Relaxed structures: P-3m1 TiTe2(0001) on Fm-3m KCl(100)

5 cells of TiTe2(0001) on 3 of KCl(100), with [1-100] along [001]; the film is strained by −1.0% and −4.8% in the plane and +3.5% along its normal. The learned potential PET-MAD placed the film on the substrate, for up to three pairs of terminations. DFT then relaxed up to 6 Å on each side of the interface, with the rest of the substrate held and the rest of the film rigid, and the same atoms of each slab alone.

The interface (18 Cl, 18 K, 20 Te and 10 Ti atoms), relaxed in r2SCAN+rVV10:
66
Lattice="4.4126 4.4126 0 -8.8252 4.4126 0 0 0 43.2" pbc="T T F"
Cl -0.002 0.002 6.949
Cl -4.415 4.414 6.949
Cl -0.002 4.414 6.949
K -2.207 2.208 6.975
K 2.205 2.208 6.975
K -2.207 6.621 6.975
Cl -2.204 2.209 10.068
Cl 2.209 2.209 10.068
K -8.818 4.418 10.067
K -4.405 4.418 10.067
K 0.007 4.418 10.067
Cl -2.204 6.622 10.068
Cl 0 0 13.192
K -2.206 2.206 13.192
K 2.206 2.206 13.192
Cl -4.413 4.413 13.192
Cl 0 4.413 13.192
K -2.206 6.619 13.192
K 0 0 16.312
Cl -2.206 2.206 16.312
Cl 2.206 2.206 16.312
K -4.413 4.413 16.312
K 0 4.413 16.312
Cl -2.206 6.619 16.312
Cl -0.004 0.011 19.44
K -2.213 2.213 19.426
K 2.202 2.217 19.426
Cl -4.419 4.421 19.438
Cl -0.008 4.419 19.44
K -2.213 6.628 19.426
K -0.012 0.014 22.531
Cl -2.23 2.209 22.54
Cl 2.207 2.23 22.542
K -4.426 4.425 22.528
K -0.011 4.426 22.528
Cl -2.215 6.638 22.542
Te -4.745 2.538 25.955
Te -1.223 3.426 25.962
Te 2.307 4.313 25.953
Te -7.393 5.192 25.961
Te -3.867 6.077 25.958
Ti -2.71 1.942 27.718
Ti 0.82 2.824 27.716
Ti -5.357 4.588 27.719
Ti -1.827 5.474 27.717
Ti -4.478 8.118 27.719
Te -0.667 1.337 29.464
Te -3.314 3.985 29.464
Te 0.216 4.868 29.464
Te -5.965 6.63 29.463
Te -2.435 7.513 29.463
Te -4.836 2.453 32.796
Te -1.305 3.335 32.796
Te 2.225 4.218 32.796
Te -7.483 5.1 32.796
Te -3.953 5.983 32.796
Ti -2.791 1.845 34.55
Ti 0.739 2.727 34.55
Ti -5.439 4.492 34.55
Ti -1.909 5.375 34.55
Ti -4.556 8.022 34.55
Te -0.746 1.25 36.314
Te -3.393 3.897 36.314
Te 0.137 4.779 36.314
Te -6.041 6.545 36.314
Te -2.511 7.427 36.314

The strained slab of P-3m1 TiTe2(0001) alone (20 Te and 10 Ti atoms), relaxed in r2SCAN+rVV10:
30
Lattice="4.4126 4.4126 0 -8.8252 4.4126 0 0 0 24" pbc="T T F"
Te -4.748 2.549 6.832
Te -1.217 3.431 6.832
Te 2.313 4.313 6.832
Te -7.395 5.196 6.832
Te -3.865 6.079 6.832
Ti -2.708 1.949 8.594
Ti 0.821 2.833 8.594
Ti -5.356 4.598 8.594
Ti -1.826 5.48 8.594
Ti -4.473 8.128 8.594
Te -0.666 1.343 10.337
Te -3.313 3.99 10.337
Te 0.217 4.873 10.337
Te -5.961 6.638 10.337
Te -2.431 7.52 10.337
Te -4.813 2.486 13.63
Te -1.282 3.368 13.63
Te 2.248 4.251 13.63
Te -7.46 5.133 13.63
Te -3.93 6.016 13.63
Ti -2.768 1.878 15.384
Ti 0.762 2.76 15.384
Ti -5.416 4.525 15.384
Ti -1.886 5.408 15.384
Ti -4.533 8.055 15.384
Te -0.723 1.282 17.148
Te -3.37 3.93 17.148
Te 0.16 4.812 17.148
Te -6.018 6.577 17.148
Te -2.488 7.46 17.148
